Relaxed structures: TiP2O6F2

In TiP2O6F2, every P atom was replaced by N, As or Sb. Each began in the structure of TiP2O6F2, and the atoms and the lattice relaxed within its symmetry.

TiP2O6F2 (P-3m1), relaxed in rev-vdW-DF2 (VASP):
{"group": "P-3m1", "cell": {"a": 5.271, "c": 5.872}, "sites": [["F", "2d", "1/3", "2/3", 0.5255], ["O", "6i", 0.1729, 0.3458, 0.1912], ["P", "2d", "1/3", "2/3", 0.2585], ["Ti", "1a", 0, 0, 0]]}

TiN2O6F2 (P-3m1), unstable to distortion according to a learned potential, relaxed in rev-vdW-DF2 (VASP):
{"group": "P-3m1", "cell": {"a": 4.915, "c": 5.747}, "sites": [["F", "2d", "1/3", "2/3", 0.5247], ["N", "2d", "1/3", "2/3", 0.2479], ["O", "6i", 0.1833, 0.3666, 0.1996], ["Ti", "1a", 0, 0, 0]]}

TiN2O6F2 (P-3m1), unstable to distortion according to a learned potential, relaxed in HSE06+D3 (VASP):
{"group": "P-3m1", "cell": {"a": 4.853, "c": 5.951}, "sites": [["F", "2d", "1/3", "2/3", 0.4904], ["N", "2d", "1/3", "2/3", 0.2431], ["O", "6i", 0.1829, 0.3659, 0.1919], ["Ti", "1a", 0, 0, 0]]}

TiAs2O6F2 (P-3m1), unstable to distortion according to a learned potential, relaxed in rev-vdW-DF2 (VASP):
{"group": "P-3m1", "cell": {"a": 5.538, "c": 5.861}, "sites": [["As", "2d", "1/3", "2/3", 0.2612], ["F", "2d", "1/3", "2/3", 0.5576], ["O", "6i", 0.1626, 0.3252, 0.1967], ["Ti", "1a", 0, 0, 0]]}

TiSb2O6F2 (P-3m1), unstable to distortion according to a learned potential, relaxed in rev-vdW-DF2 (VASP):
{"group": "P-3m1", "cell": {"a": 5.93, "c": 5.115}, "sites": [["F", "2d", "1/3", "2/3", 0.6532], ["O", "6i", 0.153, 0.306, 0.225], ["Sb", "2d", "1/3", "2/3", 0.2768], ["Ti", "1a", 0, 0, 0]]}

TiAs2O6F2 (P-3m1), held on the lattice of TiP2O6F2, relaxed in r2SCAN+D3(BJ) (VASP) (doubtful):
{"group": "P-3m1", "cell": {"a": 5.235, "c": 5.769}, "sites": [["As", "2d", "1/3", "2/3", 0.2835], ["F", "2d", "1/3", "2/3", 0.5792], ["O", "6i", 0.1595, 0.319, 0.21], ["Ti", "1a", 0, 0, 0]]}

TiAs2O6F2 (P-3m1), held on the lattice of TiP2O6F2, relaxed in rev-vdW-DF2 (VASP):
{"group": "P-3m1", "cell": {"a": 5.271, "c": 5.872}, "sites": [["As", "2d", "1/3", "2/3", 0.2809], ["F", "2d", "1/3", "2/3", 0.5763], ["O", "6i", 0.1586, 0.3171, 0.2082], ["Ti", "1a", 0, 0, 0]]}

TiAs2O6F2 (P-3m1), held on the lattice of TiP2O6F2, relaxed in HSE06+D3 (VASP):
{"group": "P-3m1", "cell": {"a": 5.217, "c": 6.024}, "sites": [["As", "2d", "1/3", "2/3", 0.2729], ["F", "2d", "1/3", "2/3", 0.5552], ["O", "6i", 0.1599, 0.3198, 0.1999], ["Ti", "1a", 0, 0, 0]]}
